Relaxed surfaces of Hf7Pd35Te12 (C2/m)

Miller indices refer to the conventional cell with roughly a = 12.6 Å, b = 20.2 Å, c = 8.9 Å, beta = 98.1°. A slab's termination, or an adsorbate's site, needn't be the most stable one. Unless it was free, the lattice is the bulk crystal's, which may come from another functional.

A (010) slab with S added as an adsorbate (Hf7Pd35STe12), relaxed in RPBE with the first 34 atoms held:
55
Lattice="8.9594 0 0 1.788 12.5502 0 0 0 22.5716" pbc="T T F"
Te 5.442 1.758 6.236
Te 7.173 5.365 6.242
Te 3.575 7.185 6.242
Te 5.305 10.793 6.236
Te 1.749 3.512 6.253
Te 8.998 9.038 6.253
Pd 4.48 0 8.017
Pd 3.576 2.669 8.01
Pd 6.267 3.572 8.026
Pd 8.953 4.465 8.033
Pd 2.681 5.375 8.012
Pd 5.374 6.275 8.028
Pd 8.067 7.176 8.012
Pd 1.794 8.085 8.033
Pd 4.481 8.978 8.026
Pd 7.172 9.881 8.01
Pd 7.192 0.877 8.055
Pd 0.871 1.754 8.053
Pd 9.877 10.797 8.053
Pd 3.555 11.674 8.055
Pd 0 0 10.036
Hf 2.648 0.881 10.036
Pd 5.329 1.807 10.036
Hf 8.066 2.64 10.036
Pd 1.811 3.614 10.036
Hf 4.469 4.479 10.036
Pd 7.164 5.376 10.036
Hf 0.894 6.275 10.036
Pd 3.583 7.174 10.036
Hf 6.278 8.072 10.036
Pd 8.936 8.936 10.036
Hf 2.681 9.911 10.036
Pd 5.418 10.744 10.036
Hf 8.1 11.669 10.036
Pd 4.48 0 12.037
Pd 6.264 3.571 12.034
Pd 8.961 4.465 12.029
Pd 5.374 6.275 12.04
Pd 1.786 8.086 12.029
Pd 4.484 8.979 12.034
Pd 7.175 0.885 12.062
Pd 0.88 1.773 12.059
Pd 3.558 2.689 12.053
Pd 2.685 5.393 12.055
Pd 8.063 7.157 12.055
Pd 7.19 9.861 12.053
Pd 9.867 10.777 12.059
Pd 3.572 11.665 12.062
S 0 0 13.463
Te 5.347 1.798 13.847
Te 7.172 5.346 13.834
Te 3.576 7.204 13.834
Te 5.4 10.752 13.847
Te 1.783 3.598 13.852
Te 8.964 8.952 13.852
